Relaxed structures: P4/nmm SmSF(001) on F-43m AlP(100)

2 cells of SmSF(001) on 2 of AlP(100), with [1-10] along [001]; the film is strained by −0.1% and −0.1% in the plane and +0.2% along its normal. The learned potential PET-MAD placed the film on the substrate, for up to three pairs of terminations. DFT then relaxed up to 6 Å on each side of the interface, with the rest of the substrate held and the rest of the film rigid, and the same atoms of each slab alone.

The interface (14 Al, 12 F, 14 P, 12 S and 12 Sm atoms), relaxed in r2SCAN+rVV10:
64
Lattice="3.8633 3.8633 0 -3.8633 3.8633 0 0 0 50.4" pbc="T T F"
P -1.929 3.616 6.691
P 1.932 4.116 6.692
Al -1.928 5.798 6.719
Al -3.862 3.863 8.099
Al 0 3.86 8.102
P 0.017 1.929 9.492
P -0.017 5.794 9.49
Al 1.932 5.794 10.842
Al -1.929 5.796 10.867
P -1.932 3.863 12.219
P 1.932 3.863 12.219
Al 0 0 13.585
Al 0 3.863 13.585
P 0 1.932 14.951
P 0 5.795 14.951
Al -1.932 1.932 16.317
Al 1.932 1.932 16.317
P -1.932 3.863 17.682
P 1.932 3.863 17.682
Al 0 3.863 19.042
Al 0 0 19.061
P 0 1.947 20.42
P 0 5.779 20.42
Al -1.932 1.932 21.805
Al 1.932 1.931 21.805
P -2.178 3.863 23.173
P 2.177 3.863 23.173
Al 0 3.863 23.676
S 0 2.061 25.372
S 0 5.665 25.372
Sm -1.969 3.863 26.258
Sm 1.969 3.863 26.258
F 1.931 1.931 27.808
F 3.863 3.863 27.763
F 1.931 5.795 27.808
F -0.001 3.863 27.851
Sm 0 1.943 29.364
Sm 0 5.783 29.364
S -1.932 3.863 30.219
S 1.931 3.863 30.219
S 0 1.931 32.243
S 0 5.795 32.243
Sm -1.932 3.863 33.103
Sm 1.931 3.863 33.103
F 1.931 1.931 34.666
F 0 3.863 34.666
F 3.863 3.863 34.666
F 1.931 5.795 34.666
Sm 0 1.931 36.229
Sm 0 5.795 36.229
S -1.932 3.863 37.089
S 1.931 3.863 37.089
S 0 1.931 39.113
S 0 5.795 39.113
Sm -1.934 3.863 39.916
Sm 1.929 3.863 39.916
F -1.929 1.935 41.441
F 1.934 1.935 41.441
F -3.861 3.863 41.441
F 0.002 3.863 41.441
Sm 0 1.932 42.947
Sm 0 5.795 42.947
S -1.932 3.868 43.877
S 1.932 3.868 43.877

The strained slab of P4/nmm SmSF(001) alone (12 F, 12 S and 12 Sm atoms), relaxed in r2SCAN+rVV10:
36
Lattice="3.8633 3.8633 0 -3.8633 3.8633 0 0 0 32" pbc="T T F"
S 0.001 1.929 6.651
S 0.001 5.793 6.651
Sm -1.931 3.861 7.6
Sm 1.932 3.861 7.6
F 0.001 3.86 9.15
F -1.932 5.793 9.15
F 1.931 5.793 9.15
F 0.001 7.723 9.15
Sm 0 1.928 10.701
Sm 0 5.791 10.701
S -1.932 3.86 11.557
S 1.931 3.86 11.557
S -0.001 1.928 13.581
S -0.001 5.791 13.581
Sm -1.932 3.86 14.441
Sm 1.931 3.86 14.441
F -0.001 3.86 16.004
F -1.932 5.791 16.004
F 1.931 5.791 16.004
F -0.001 7.723 16.004
Sm -0.001 1.928 17.567
Sm -0.001 5.791 17.567
S -1.932 3.86 18.427
S 1.931 3.86 18.427
S -0.001 1.928 20.451
S -0.001 5.791 20.451
Sm -1.934 3.859 21.254
Sm 1.929 3.859 21.254
F -1.93 1.931 22.779
F 0.002 3.86 22.779
F -1.93 5.795 22.779
F 0.002 7.724 22.779
Sm 0 1.929 24.285
Sm 0 5.792 24.285
S -1.932 3.864 25.215
S 1.931 3.864 25.215

The interface (14 Al, 12 F, 14 P, 12 S and 12 Sm atoms), relaxed in r2SCAN+rVV10:
64
Lattice="3.8633 3.8633 0 -3.8633 3.8633 0 0 0 51.84" pbc="T T F"
P -1.93 3.85 6.531
Al -3.37 3.862 8.223
Al -0.495 3.865 8.227
P 0.002 1.931 9.495
P -0.004 5.797 9.497
Al 1.932 1.963 10.878
Al 1.933 5.763 10.873
P -1.931 3.861 12.214
P 1.931 3.864 12.253
Al 0 0 13.595
Al 0 3.863 13.595
P 0 1.932 14.961
P 0 5.795 14.961
Al -1.932 1.932 16.327
Al 1.932 1.932 16.327
P -1.932 3.863 17.692
P 1.932 3.863 17.692
Al 0 0 19.058
Al 0 3.863 19.058
P 0 1.932 20.393
P 0.001 5.795 20.465
Al -1.881 1.931 21.796
Al 1.882 1.931 21.795
P -1.93 3.864 23.162
P 1.933 3.862 23.161
Al 0.002 3.873 24.509
Al 0.002 7.716 24.509
P -0.004 1.932 25.551
S 0.005 4.273 26.881
S 0.004 7.318 26.881
Sm -1.791 1.932 27.786
Sm 1.796 1.932 27.78
F 0.005 1.932 29.336
F -1.928 3.864 29.309
F 1.936 3.863 29.31
F 0.005 5.795 29.478
Sm 0.005 3.895 30.931
Sm 0.005 7.695 30.93
S -1.927 1.932 31.783
S -1.927 5.795 31.783
S -3.858 3.864 33.807
S 0.005 3.864 33.807
Sm -1.927 1.932 34.667
Sm -1.927 5.795 34.667
F 0.005 1.932 36.23
F -1.927 3.864 36.23
F 1.937 3.864 36.23
F 0.005 5.795 36.23
Sm -3.858 3.864 37.793
Sm 0.005 3.864 37.793
S -1.927 1.932 38.653
S -1.927 5.795 38.653
S -3.858 3.864 40.677
S 0.005 3.864 40.677
Sm -1.929 1.932 41.48
Sm -1.929 5.795 41.48
F 0.008 1.932 43.005
F -1.924 3.867 43.005
F 1.939 3.867 43.005
F 0.008 5.796 43.005
Sm -3.858 3.864 44.511
Sm 0.006 3.864 44.511
S -1.926 1.937 45.441
S 1.937 1.936 45.441
